Relaxed structures from a DFT study of P on N's site in GaN (P63mc)

They can include metastable forms and reference structures, such as a clean host or a free molecule. Learned potentials proposed many of the starting structures, and made any amorphous part.

A periodic cell (Ga150N149P), relaxed in DD-r2SCAN (18.4% exact exchange):
300
Lattice="15.8551 0 0 -7.9275 13.7309 0 0 0 15.4707" pbc="T T T"
Ga -0.001 1.822 0
Ga 3.168 1.83 0.001
Ga 12.684 1.83 0.001
Ga -1.609 4.528 0.002
Ga 1.606 4.528 0.003
Ga 7.926 4.577 -0.001
Ga -3.17 7.325 0.001
Ga 3.168 7.325 0.001
Ga -4.812 10.075 0.002
Ga 4.809 10.075 0.003
Ga 7.926 10.071 0.001
Ga -6.351 12.82 0
Ga -0.001 12.813 0.001
Ga 6.348 12.82 0
Ga -3.204 12.86 0.002
Ga 3.201 12.86 0.003
Ga -0.001 7.09 0.086
Ga -1.789 10.186 0.086
Ga 1.787 10.187 0.086
N -0.001 1.827 1.945
N 3.168 1.83 1.946
N 6.339 1.832 1.943
N 9.513 1.832 1.943
N 12.685 1.83 1.946
N -1.591 4.565 1.949
N 1.589 4.565 1.949
N 4.756 4.575 1.943
N 7.926 4.577 1.944
N 11.097 4.575 1.943
N -3.171 7.324 1.949
N 3.169 7.324 1.95
N 6.342 7.324 1.943
N 9.51 7.324 1.943
N -4.771 10.072 1.949
N 4.768 10.072 1.949
N 7.926 10.072 1.946
N -6.346 12.817 1.945
N -3.181 12.826 1.949
N -0.001 12.815 1.949
N 3.178 12.826 1.949
N 6.344 12.817 1.945
N -0.001 7.275 2.009
N -1.629 10.094 2.009
N 1.626 10.094 2.009
Ga -0.001 9.154 2.546
Ga 1.583 0.915 2.581
Ga 4.753 0.923 2.583
Ga 7.926 0.92 2.575
Ga 11.099 0.923 2.583
Ga 14.269 0.915 2.581
Ga -0.001 3.656 2.581
Ga 3.175 3.656 2.583
Ga 6.342 3.662 2.578
Ga 9.511 3.662 2.578
Ga 12.678 3.656 2.583
Ga -1.605 6.389 2.606
Ga 1.602 6.389 2.606
Ga 4.759 6.406 2.575
Ga 7.926 6.407 2.578
Ga 11.093 6.406 2.575
Ga -3.197 9.148 2.606
Ga 3.195 9.148 2.606
Ga 6.348 9.152 2.583
Ga 9.504 9.152 2.583
Ga -4.763 11.903 2.581
Ga -1.594 11.925 2.606
Ga 1.592 11.925 2.606
Ga 4.76 11.903 2.581
Ga 7.926 11.901 2.581
N 1.584 0.916 4.525
N 4.755 0.919 4.525
N 7.926 0.921 4.52
N 11.097 0.919 4.525
N 14.268 0.916 4.525
N -0.001 3.659 4.524
N 3.173 3.66 4.525
N 6.342 3.662 4.522
N 9.511 3.662 4.523
N 12.68 3.66 4.525
N -1.596 6.401 4.541
N 1.593 6.401 4.541
N 4.76 6.405 4.52
N 7.926 6.407 4.522
N 11.092 6.405 4.52
N -3.183 9.15 4.541
N 3.18 9.15 4.541
N -0.001 9.154 4.506
N 6.344 9.152 4.525
N 9.508 9.152 4.525
N -4.76 11.902 4.524
N -1.588 11.912 4.541
N 1.586 11.912 4.541
N 4.757 11.902 4.524
N 7.926 11.9 4.525
Ga -0.001 7.324 5.146
Ga -1.586 10.069 5.146
Ga 1.584 10.069 5.146
Ga -0.001 1.829 5.158
Ga 3.169 1.831 5.16
Ga 6.341 1.833 5.158
Ga 9.511 1.833 5.158
Ga 12.683 1.831 5.16
Ga -1.588 4.568 5.161
Ga 1.586 4.568 5.161
Ga 4.758 4.576 5.158
Ga 7.926 4.577 5.157
Ga 11.095 4.576 5.158
Ga -3.182 7.318 5.162
Ga 3.179 7.318 5.162
Ga 6.342 7.322 5.158
Ga 9.51 7.322 5.158
Ga -4.766 10.072 5.161
Ga 4.764 10.073 5.161
Ga 7.926 10.07 5.16
Ga -6.345 12.817 5.159
Ga -3.179 12.821 5.161
Ga -0.001 12.827 5.162
Ga 3.177 12.821 5.161
Ga 6.342 12.817 5.159
N -0.001 1.829 7.102
N 3.169 1.831 7.103
N 6.341 1.832 7.102
N 9.512 1.832 7.102
N 12.683 1.831 7.103
N -1.587 4.569 7.1
N 1.585 4.569 7.1
N 4.756 4.577 7.102
N 7.926 4.577 7.102
N 11.096 4.577 7.102
N -3.18 7.319 7.098
N -0.001 7.32 7.094
N 3.177 7.319 7.098
N 6.342 7.323 7.102
N 9.511 7.323 7.102
N -4.765 10.073 7.1
N -1.589 10.071 7.094
N 1.587 10.071 7.094
N 4.763 10.073 7.1
N 7.926 10.07 7.103
N -6.345 12.817 7.102
N -3.179 12.82 7.1
N -0.001 12.824 7.098
N 3.177 12.82 7.1
N 6.342 12.817 7.102
Ga 1.584 0.915 7.736
Ga 4.755 0.918 7.736
Ga 7.926 0.92 7.739
Ga 11.097 0.918 7.736
Ga 14.268 0.915 7.736
Ga -0.001 3.658 7.736
Ga 3.172 3.66 7.736
Ga 6.341 3.662 7.736
Ga 9.511 3.662 7.736
Ga 12.681 3.66 7.736
Ga -1.593 6.402 7.717
Ga 1.591 6.402 7.717
Ga 4.759 6.406 7.739
Ga 7.926 6.407 7.736
Ga 11.094 6.406 7.739
Ga -3.18 9.151 7.717
Ga -0.001 9.154 7.718
Ga 3.178 9.151 7.717
Ga 6.343 9.153 7.736
Ga 9.509 9.153 7.736
Ga -4.761 11.902 7.736
Ga -1.588 11.909 7.717
Ga 1.586 11.909 7.717
Ga 4.758 11.902 7.736
Ga 7.926 11.901 7.736
N 1.584 0.915 9.679
N 4.755 0.919 9.679
N 7.926 0.918 9.682
N 11.097 0.919 9.679
N 14.269 0.915 9.679
N -0.001 3.66 9.678
N 3.173 3.66 9.679
N 6.341 3.662 9.68
N 9.511 3.662 9.68
N 12.68 3.66 9.679
N -1.601 6.397 9.655
N 1.598 6.397 9.655
N 4.757 6.407 9.682
N 7.926 6.407 9.68
N 11.095 6.407 9.682
N -3.189 9.147 9.655
N 3.186 9.147 9.655
N -0.001 9.154 9.666
N 6.344 9.153 9.679
N 9.509 9.152 9.679
N -4.759 11.901 9.678
N -1.589 11.918 9.655
N 1.587 11.918 9.655
N 4.757 11.901 9.678
N 7.926 11.901 9.679
Ga -0.001 7.293 10.248
Ga -1.614 10.085 10.248
Ga 1.611 10.085 10.248
Ga -0.001 1.83 10.313
Ga 3.169 1.831 10.312
Ga 6.341 1.832 10.315
Ga 9.512 1.832 10.315
Ga 12.683 1.831 10.312
Ga -1.589 4.573 10.309
Ga 1.586 4.573 10.309
Ga 4.756 4.577 10.315
Ga 7.926 4.577 10.314
Ga 11.096 4.577 10.315
Ga -3.172 7.324 10.308
Ga 3.169 7.324 10.308
Ga 6.341 7.323 10.315
Ga 9.511 7.323 10.315
Ga -4.762 10.07 10.309
Ga 4.76 10.07 10.309
Ga 7.926 10.07 10.312
Ga -6.344 12.816 10.313
Ga -3.175 12.819 10.309
Ga -0.001 12.815 10.308
Ga 3.172 12.82 10.309
Ga 6.341 12.816 10.313
N -0.001 7.276 12.174
N -1.628 10.093 12.174
N 1.625 10.093 12.174
N -0.001 1.829 12.257
N 3.168 1.83 12.254
N 6.342 1.831 12.259
N 9.511 1.831 12.259
N 12.684 1.83 12.254
N -1.588 4.57 12.253
N 1.586 4.57 12.253
N 4.756 4.578 12.259
N 7.926 4.577 12.258
N 11.097 4.578 12.259
N -3.167 7.327 12.258
N 3.164 7.327 12.258
N 6.34 7.323 12.259
N 9.512 7.323 12.259
N -4.765 10.072 12.253
N 4.762 10.072 12.253
N 7.926 10.071 12.254
N -6.345 12.817 12.257
N -3.178 12.82 12.253
N -0.001 12.809 12.258
N 3.175 12.82 12.253
N 6.343 12.817 12.257
Ga -0.001 9.154 12.611
Ga 1.584 0.915 12.89
Ga 4.754 0.918 12.887
Ga 7.926 0.912 12.893
Ga 11.099 0.918 12.887
Ga 14.268 0.916 12.89
Ga -0.001 3.659 12.889
Ga 3.171 3.659 12.888
Ga 6.342 3.662 12.892
Ga 9.511 3.662 12.892
Ga 12.681 3.659 12.888
Ga -1.581 6.403 12.885
Ga 1.578 6.403 12.885
Ga 4.752 6.41 12.893
Ga 7.926 6.407 12.892
Ga 11.101 6.41 12.893
Ga -3.174 9.162 12.885
Ga 3.171 9.162 12.885
Ga 6.344 9.154 12.888
Ga 9.508 9.154 12.888
Ga -4.76 11.902 12.889
Ga -1.594 11.898 12.885
Ga 1.592 11.897 12.885
Ga 4.758 11.902 12.889
Ga 7.926 11.9 12.89
N 1.584 0.915 14.836
N 4.748 0.939 14.831
N 7.926 0.917 14.838
N 11.104 0.939 14.831
N 14.268 0.915 14.836
N -0.001 3.648 14.838
N 3.186 3.644 14.831
N 12.666 3.644 14.831
N 6.344 3.663 14.836
N 9.509 3.663 14.836
N -1.621 6.337 14.835
N 1.618 6.337 14.835
N 4.756 6.407 14.838
N 7.926 6.405 14.836
N 11.096 6.407 14.838
N 6.364 9.149 14.831
N 9.488 9.149 14.831
N -3.251 9.16 14.835
P -0.001 9.154 14.816
N 3.249 9.16 14.835
N -4.77 11.907 14.838
N 4.767 11.907 14.838
N 7.926 11.901 14.836
N -1.632 11.965 14.835
N 1.629 11.965 14.835
Ga 6.342 1.834 15.468
Ga 9.511 1.834 15.468
Ga 4.758 4.576 15.468
Ga 11.094 4.576 15.468
Ga 6.343 7.321 15.468
Ga 9.509 7.321 15.468

A periodic cell (Ga150N149P, charge +1, net moment 1 μB), relaxed in r2SCAN:
300
Lattice="15.919 0 0 -7.9595 13.7863 0 0 0 15.5531" pbc="T T T"
Ga -0.001 1.828 0.002
Ga 3.18 1.839 0.003
Ga 6.367 1.848 -0.001
Ga 9.55 1.848 -0.001
Ga 12.738 1.839 0.003
Ga -1.613 4.544 0.005
Ga 1.611 4.544 0.005
Ga 4.777 4.596 -0.001
Ga 7.959 4.598 0
Ga 11.14 4.596 -0.001
Ga -3.181 7.349 0.006
Ga 3.18 7.349 0.006
Ga 6.369 7.349 0
Ga 9.549 7.349 0
Ga -4.826 10.121 0.007
Ga 4.824 10.121 0.007
Ga 7.959 10.115 0.004
Ga -6.376 12.873 0.002
Ga -3.219 12.919 0.007
Ga -0.001 12.881 0.006
Ga 3.218 12.919 0.007
Ga 6.375 12.873 0.002
Ga -0.001 7.115 0.094
Ga -1.797 10.251 0.101
Ga 1.796 10.251 0.101
N -0.001 1.833 1.954
N 3.181 1.836 1.954
N 6.365 1.841 1.952
N 9.552 1.841 1.952
N 12.737 1.836 1.954
N -1.596 4.583 1.958
N 1.595 4.583 1.958
N 4.774 4.595 1.952
N 7.959 4.597 1.953
N 11.143 4.595 1.952
N -0.001 7.305 2.02
N -3.182 7.353 1.959
N 3.181 7.353 1.959
N 6.368 7.353 1.952
N 9.55 7.353 1.952
N -4.786 10.112 1.956
N -1.632 10.137 2.017
N 1.63 10.137 2.017
N 4.785 10.112 1.956
N 7.959 10.111 1.953
N -6.371 12.867 1.954
N -3.192 12.877 1.958
N -0.001 12.87 1.959
N 3.19 12.877 1.958
N 6.369 12.867 1.954
Ga 1.591 0.918 2.597
Ga 4.773 0.929 2.6
Ga 7.959 0.93 2.593
Ga 11.144 0.929 2.6
Ga 14.327 0.918 2.597
Ga -0.001 3.668 2.598
Ga 3.188 3.67 2.599
Ga 6.368 3.679 2.594
Ga 9.55 3.679 2.594
Ga 12.729 3.67 2.599
Ga -1.611 6.411 2.625
Ga 1.609 6.411 2.625
Ga 4.779 6.43 2.593
Ga 7.959 6.432 2.594
Ga 11.138 6.43 2.593
Ga -3.21 9.18 2.625
Ga -0.001 9.186 2.572
Ga 3.209 9.18 2.625
Ga 6.374 9.187 2.599
Ga 9.544 9.187 2.599
Ga 7.959 11.948 2.597
Ga -4.781 11.951 2.599
Ga -1.598 11.979 2.628
Ga 1.596 11.979 2.628
Ga 4.779 11.951 2.599
N 1.592 0.919 4.547
N 4.775 0.923 4.549
N 7.959 0.926 4.544
N 11.143 0.923 4.549
N 14.326 0.919 4.547
N -0.001 3.673 4.547
N 3.186 3.674 4.548
N 6.368 3.678 4.545
N 9.55 3.678 4.545
N 12.732 3.674 4.548
N 4.779 6.432 4.543
N 7.959 6.434 4.545
N 11.138 6.432 4.543
N -0.001 9.191 4.532
N 6.369 9.19 4.547
N 9.548 9.19 4.547
N -4.778 11.949 4.547
N 4.776 11.949 4.547
N 7.959 11.948 4.547
N -1.601 6.426 4.565
N 1.6 6.426 4.566
N -3.193 9.187 4.564
N 3.192 9.187 4.564
N -1.594 11.96 4.566
N 1.592 11.96 4.566
Ga -0.001 1.836 5.188
Ga 3.182 1.839 5.189
Ga 6.367 1.843 5.188
Ga 9.551 1.843 5.188
Ga 12.735 1.839 5.189
Ga -1.594 4.585 5.191
Ga 1.593 4.585 5.191
Ga 4.777 4.595 5.187
Ga 7.959 4.596 5.186
Ga 11.141 4.595 5.187
Ga -3.194 7.347 5.193
Ga 3.192 7.347 5.193
Ga -0.001 7.351 5.179
Ga 6.369 7.351 5.187
Ga 9.549 7.351 5.187
Ga -4.785 10.114 5.191
Ga -1.593 10.112 5.18
Ga 1.591 10.112 5.18
Ga 4.783 10.114 5.191
Ga 7.959 10.111 5.189
Ga -6.37 12.869 5.188
Ga -3.192 12.875 5.192
Ga -0.001 12.882 5.194
Ga 3.191 12.875 5.192
Ga 6.369 12.869 5.188
N -0.001 1.835 7.138
N 3.182 1.838 7.139
N 6.367 1.84 7.139
N 9.551 1.84 7.139
N 12.735 1.838 7.139
N -1.593 4.587 7.138
N 1.592 4.587 7.138
N 4.776 4.595 7.139
N 7.959 4.596 7.138
N 11.142 4.595 7.139
N -3.192 7.349 7.136
N -0.001 7.35 7.132
N 3.19 7.349 7.136
N 6.368 7.352 7.139
N 9.55 7.352 7.139
N -4.783 10.113 7.138
N -1.595 10.112 7.133
N 1.594 10.112 7.133
N 4.782 10.113 7.138
N 7.959 10.11 7.139
N -6.37 12.867 7.139
N -3.191 12.872 7.138
N -0.001 12.877 7.137
N 3.19 12.872 7.138
N 6.368 12.867 7.139
Ga 1.591 0.919 7.777
Ga 4.775 0.923 7.778
Ga 7.959 0.925 7.781
Ga 11.143 0.923 7.778
Ga 14.327 0.919 7.777
Ga -0.001 3.672 7.778
Ga 3.185 3.674 7.778
Ga 6.368 3.678 7.778
Ga 9.55 3.678 7.778
Ga 12.732 3.674 7.778
Ga -1.6 6.426 7.759
Ga 1.598 6.426 7.759
Ga 4.779 6.431 7.78
Ga 7.959 6.433 7.778
Ga 11.139 6.431 7.78
Ga -3.193 9.187 7.76
Ga -0.001 9.19 7.761
Ga 3.191 9.187 7.76
Ga 6.369 9.189 7.778
Ga 9.548 9.189 7.778
Ga -4.779 11.95 7.778
Ga 4.778 11.95 7.778
Ga 7.959 11.948 7.778
Ga -1.594 11.958 7.76
Ga 1.593 11.958 7.76
N 1.591 0.918 9.73
N 4.775 0.923 9.73
N 7.959 0.923 9.733
N 11.143 0.923 9.73
N 14.327 0.918 9.73
N -0.001 3.674 9.729
N 3.186 3.674 9.73
N 6.367 3.678 9.731
N 9.55 3.678 9.731
N 12.732 3.674 9.73
N -1.607 6.422 9.706
N 1.606 6.422 9.706
N 4.777 6.433 9.733
N 7.959 6.434 9.731
N 11.141 6.433 9.733
N -3.2 9.184 9.708
N -0.001 9.191 9.719
N 3.199 9.184 9.708
N 6.37 9.19 9.73
N 9.548 9.19 9.73
N -4.777 11.949 9.73
N 4.776 11.949 9.73
N 7.959 11.948 9.73
N -1.595 11.967 9.708
N 1.593 11.967 9.708
Ga -0.001 7.319 10.301
Ga -1.619 10.127 10.301
Ga 1.617 10.127 10.301
Ga -0.001 1.837 10.367
Ga 3.182 1.838 10.366
Ga 6.367 1.841 10.369
Ga 9.551 1.841 10.369
Ga 12.736 1.838 10.366
Ga -1.595 4.59 10.363
Ga 1.593 4.59 10.363
Ga 4.776 4.595 10.369
Ga 7.959 4.596 10.368
Ga 11.142 4.595 10.369
Ga -3.184 7.352 10.362
Ga 3.183 7.352 10.362
Ga 6.368 7.352 10.369
Ga 9.55 7.352 10.369
Ga -4.781 10.111 10.363
Ga 4.78 10.111 10.363
Ga 7.959 10.111 10.366
Ga -6.369 12.868 10.367
Ga -3.188 12.873 10.363
Ga -0.001 12.87 10.362
Ga 3.186 12.873 10.363
Ga 6.368 12.868 10.367
N -0.001 7.304 12.238
N -1.632 10.135 12.241
N 1.631 10.135 12.241
N -0.001 1.834 12.321
N 3.181 1.836 12.318
N 6.368 1.839 12.323
N 9.55 1.839 12.323
N 12.737 1.836 12.318
N -1.594 4.587 12.317
N 1.592 4.587 12.317
N 4.775 4.597 12.323
N 7.959 4.596 12.321
N 11.143 4.597 12.323
N -3.178 7.355 12.323
N 3.176 7.355 12.323
N 6.366 7.352 12.323
N 9.552 7.352 12.323
N -4.781 10.112 12.319
N 4.78 10.112 12.319
N 7.959 10.111 12.319
N -6.37 12.867 12.321
N -3.189 12.872 12.318
N -0.001 12.863 12.323
N 3.188 12.872 12.318
N 6.368 12.867 12.321
Ga -0.001 9.186 12.67
Ga -3.185 9.196 12.946
Ga 3.183 9.196 12.946
Ga -1.6 11.95 12.95
Ga 1.598 11.949 12.95
Ga 1.591 0.918 12.958
Ga 4.774 0.924 12.955
Ga 7.959 0.92 12.96
Ga 11.144 0.924 12.955
Ga 14.326 0.918 12.958
Ga -0.001 3.671 12.957
Ga 3.185 3.673 12.955
Ga 6.368 3.678 12.96
Ga 9.55 3.678 12.96
Ga 12.733 3.673 12.955
Ga -1.587 6.424 12.95
Ga 1.586 6.424 12.95
Ga 4.772 6.434 12.96
Ga 7.959 6.432 12.959
Ga 11.146 6.434 12.96
Ga 6.37 9.189 12.953
Ga 9.548 9.189 12.953
Ga 7.959 11.947 12.958
Ga -4.779 11.95 12.957
Ga 4.777 11.95 12.957
N 1.592 0.917 14.913
N 4.769 0.944 14.908
N 7.959 0.927 14.915
N 11.149 0.944 14.908
N 14.326 0.917 14.913
N -0.001 3.661 14.915
N 3.199 3.66 14.908
N 6.369 3.682 14.913
N 9.549 3.682 14.913
N 12.719 3.66 14.908
N -1.625 6.364 14.912
N 1.623 6.364 14.912
N 4.774 6.436 14.915
N 7.959 6.434 14.913
N 11.144 6.436 14.915
N -3.24 9.197 14.911
P -0.001 9.188 14.888
N 3.239 9.197 14.911
N 6.383 9.186 14.908
N 9.534 9.186 14.908
N 7.959 11.947 14.913
N -4.784 11.954 14.915
N -1.633 12.017 14.912
N 1.632 12.017 14.912
N 4.783 11.954 14.915

A periodic cell (Ga150N149P), relaxed in r2SCAN:
300
Lattice="15.919 0 0 -7.9595 13.7863 0 0 0 15.5531" pbc="T T T"
Ga -0.001 1.829 0.001
Ga 3.181 1.837 0.002
Ga 12.736 1.837 0.002
Ga -1.615 4.546 0.003
Ga 1.613 4.546 0.003
Ga 7.959 4.596 0
Ga -3.182 7.354 0.002
Ga 3.181 7.354 0.002
Ga -4.83 10.116 0.003
Ga 4.829 10.116 0.003
Ga 7.959 10.112 0.002
Ga -6.376 12.872 0.001
Ga -3.216 12.911 0.003
Ga -0.001 12.865 0.002
Ga 3.215 12.911 0.003
Ga 6.375 12.872 0.001
Ga -0.001 7.12 0.086
Ga -1.794 10.226 0.086
Ga 1.792 10.226 0.086
N -0.001 1.835 1.955
N 3.181 1.837 1.955
N 6.366 1.84 1.953
N 9.552 1.84 1.953
N 12.737 1.837 1.955
N -1.597 4.583 1.958
N 1.596 4.583 1.958
N 4.775 4.594 1.953
N 7.959 4.596 1.954
N 11.142 4.594 1.953
N -0.001 7.304 2.018
N -3.184 7.353 1.959
N 3.182 7.353 1.959
N 6.369 7.353 1.953
N 9.549 7.353 1.953
N -4.789 10.112 1.958
N -1.635 10.134 2.018
N 1.633 10.134 2.018
N 4.788 10.112 1.958
N 7.959 10.112 1.955
N -6.371 12.869 1.955
N -3.193 12.877 1.958
N -0.001 12.866 1.959
N 3.192 12.877 1.958
N 6.37 12.869 1.955
Ga 1.591 0.919 2.595
Ga 4.773 0.926 2.598
Ga 7.959 0.924 2.59
Ga 11.145 0.926 2.598
Ga 14.327 0.919 2.595
Ga -0.001 3.671 2.596
Ga 3.188 3.671 2.598
Ga 6.368 3.677 2.592
Ga 9.55 3.677 2.592
Ga 12.73 3.671 2.598
Ga -1.61 6.415 2.621
Ga 1.609 6.415 2.621
Ga 4.779 6.431 2.59
Ga 7.959 6.433 2.592
Ga 11.139 6.431 2.59
Ga -3.21 9.185 2.621
Ga -0.001 9.191 2.56
Ga 3.208 9.185 2.621
Ga 6.374 9.189 2.598
Ga 9.544 9.189 2.598
Ga 7.959 11.949 2.595
Ga -4.781 11.951 2.596
Ga -1.6 11.973 2.621
Ga 1.599 11.973 2.621
Ga 4.78 11.951 2.596
N 1.591 0.919 4.548
N 4.775 0.923 4.549
N 7.959 0.925 4.543
N 11.143 0.923 4.549
N 14.326 0.919 4.548
N -0.001 3.674 4.547
N 3.186 3.674 4.549
N 6.368 3.677 4.546
N 9.55 3.677 4.546
N 12.731 3.674 4.549
N 4.78 6.431 4.543
N 7.959 6.433 4.546
N 11.138 6.431 4.543
N -0.001 9.191 4.528
N 6.37 9.189 4.549
N 9.547 9.189 4.549
N -4.779 11.95 4.547
N 4.777 11.95 4.547
N 7.959 11.948 4.548
N -1.602 6.427 4.564
N 1.6 6.427 4.564
N -3.195 9.187 4.564
N 3.194 9.187 4.564
N -1.594 11.96 4.564
N 1.593 11.96 4.564
Ga -0.001 1.836 5.187
Ga 3.183 1.838 5.188
Ga 6.367 1.841 5.186
Ga 9.55 1.841 5.186
Ga 12.735 1.838 5.188
Ga -1.594 4.587 5.189
Ga 1.593 4.587 5.189
Ga 4.777 4.595 5.186
Ga 7.959 4.595 5.185
Ga 11.14 4.595 5.186
Ga -3.194 7.347 5.19
Ga 3.193 7.347 5.19
Ga -0.001 7.353 5.175
Ga 6.369 7.351 5.186
Ga 9.549 7.351 5.186
Ga -4.785 10.113 5.189
Ga -1.592 10.11 5.175
Ga 1.591 10.11 5.175
Ga 4.783 10.113 5.189
Ga 7.959 10.11 5.188
Ga -6.37 12.868 5.187
Ga -3.191 12.873 5.189
Ga -0.001 12.878 5.19
Ga 3.19 12.873 5.189
Ga 6.369 12.868 5.187
N -0.001 1.836 7.138
N 3.183 1.838 7.139
N 6.367 1.839 7.139
N 9.551 1.839 7.139
N 12.735 1.838 7.139
N -1.593 4.587 7.137
N 1.592 4.587 7.137
N 4.776 4.595 7.139
N 7.959 4.595 7.138
N 11.142 4.595 7.139
N -3.192 7.348 7.135
N -0.001 7.35 7.13
N 3.191 7.348 7.135
N 6.368 7.352 7.139
N 9.55 7.352 7.139
N -4.784 10.114 7.137
N -1.595 10.111 7.13
N 1.594 10.111 7.13
N 4.782 10.114 7.137
N 7.959 10.111 7.139
N -6.37 12.868 7.138
N -3.191 12.872 7.137
N -0.001 12.876 7.135
N 3.19 12.872 7.137
N 6.369 12.868 7.138
Ga 1.591 0.919 7.778
Ga 4.775 0.922 7.778
Ga 7.959 0.923 7.781
Ga 11.143 0.922 7.778
Ga 14.327 0.919 7.778
Ga -0.001 3.673 7.778
Ga 3.185 3.675 7.778
Ga 6.368 3.677 7.778
Ga 9.55 3.677 7.778
Ga 12.733 3.675 7.778
Ga -1.599 6.428 7.759
Ga 1.598 6.428 7.759
Ga 4.779 6.432 7.781
Ga 7.959 6.433 7.778
Ga 11.139 6.432 7.781
Ga -3.192 9.188 7.759
Ga -0.001 9.191 7.76
Ga 3.191 9.188 7.759
Ga 6.369 9.19 7.778
Ga 9.548 9.19 7.778
Ga -4.779 11.95 7.778
Ga 4.778 11.95 7.778
Ga 7.959 11.949 7.778
Ga -1.594 11.956 7.759
Ga 1.593 11.956 7.759
N 1.591 0.919 9.729
N 4.775 0.923 9.729
N 7.959 0.921 9.733
N 11.143 0.923 9.729
N 14.327 0.919 9.729
N -0.001 3.675 9.729
N 3.186 3.675 9.729
N 6.367 3.677 9.731
N 9.55 3.677 9.731
N 12.732 3.675 9.729
N -1.607 6.423 9.706
N 1.605 6.423 9.706
N 4.777 6.433 9.733
N 7.959 6.433 9.731
N 11.141 6.433 9.733
N -3.201 9.184 9.706
N -0.001 9.191 9.716
N 3.199 9.184 9.706
N 6.37 9.189 9.729
N 9.548 9.189 9.729
N -4.778 11.949 9.729
N 4.776 11.949 9.729
N 7.959 11.949 9.729
N -1.595 11.966 9.706
N 1.594 11.966 9.706
Ga -0.001 7.322 10.305
Ga -1.619 10.125 10.305
Ga 1.618 10.125 10.305
Ga -0.001 1.837 10.369
Ga 3.182 1.838 10.367
Ga 6.367 1.839 10.37
Ga 9.551 1.839 10.37
Ga 12.735 1.838 10.367
Ga -1.595 4.591 10.365
Ga 1.593 4.591 10.365
Ga 4.776 4.595 10.37
Ga 7.959 4.596 10.37
Ga 11.142 4.595 10.37
Ga -3.184 7.353 10.364
Ga 3.183 7.353 10.364
Ga 6.368 7.352 10.37
Ga 9.55 7.352 10.37
Ga -4.781 10.11 10.365
Ga 4.78 10.11 10.365
Ga 7.959 10.111 10.367
Ga -6.369 12.868 10.369
Ga -3.187 12.871 10.365
Ga -0.001 12.867 10.364
Ga 3.186 12.871 10.365
Ga 6.368 12.868 10.369
N -0.001 7.305 12.238
N -1.634 10.134 12.238
N 1.632 10.134 12.238
N -0.001 1.836 12.321
N 3.181 1.837 12.318
N 6.368 1.838 12.323
N 9.55 1.838 12.323
N 12.736 1.837 12.318
N -1.594 4.589 12.317
N 1.593 4.589 12.317
N 4.775 4.596 12.323
N 7.959 4.596 12.322
N 11.142 4.596 12.323
N -3.179 7.356 12.323
N 3.178 7.356 12.323
N 6.366 7.352 12.323
N 9.551 7.352 12.323
N -4.783 10.112 12.317
N 4.782 10.112 12.317
N 7.959 10.112 12.318
N -6.37 12.868 12.321
N -3.19 12.872 12.317
N -0.001 12.861 12.323
N 3.188 12.872 12.317
N 6.369 12.868 12.321
Ga -0.001 9.191 12.684
Ga 1.591 0.919 12.959
Ga 4.773 0.922 12.957
Ga 7.959 0.915 12.963
Ga 11.144 0.922 12.957
Ga 14.327 0.919 12.959
Ga -0.001 3.673 12.959
Ga 3.185 3.673 12.957
Ga 6.368 3.677 12.961
Ga 9.55 3.677 12.961
Ga 12.733 3.673 12.957
Ga -1.586 6.428 12.954
Ga 1.585 6.428 12.954
Ga 4.772 6.436 12.963
Ga 7.959 6.433 12.961
Ga 11.146 6.436 12.963
Ga -3.186 9.199 12.954
Ga 3.185 9.199 12.954
Ga 6.37 9.191 12.957
Ga 9.547 9.191 12.957
Ga -4.779 11.95 12.959
Ga -1.6 11.946 12.954
Ga 1.599 11.946 12.954
Ga 4.778 11.95 12.959
Ga 7.959 11.948 12.959
N 1.591 0.919 14.914
N 4.768 0.942 14.909
N 7.959 0.92 14.916
N 11.15 0.942 14.909
N 14.327 0.919 14.914
N -0.001 3.663 14.916
N 3.2 3.659 14.909
N 6.37 3.678 14.914
N 9.548 3.678 14.914
N 12.718 3.659 14.909
N -1.627 6.362 14.913
N 1.626 6.362 14.913
N 4.776 6.433 14.916
N 7.959 6.43 14.914
N 11.142 6.433 14.916
N -3.263 9.197 14.913
P -0.001 9.191 14.895
N 3.262 9.197 14.913
N 6.391 9.186 14.909
N 9.527 9.186 14.909
N 7.959 11.949 14.914
N -4.788 11.955 14.916
N -1.637 12.014 14.913
N 1.636 12.014 14.913
N 4.787 11.955 14.916
Ga 6.368 1.842 15.551
Ga 9.55 1.842 15.551
Ga 4.778 4.595 15.551
Ga 11.139 4.595 15.551
Ga 6.369 7.35 15.551
Ga 9.548 7.35 15.551
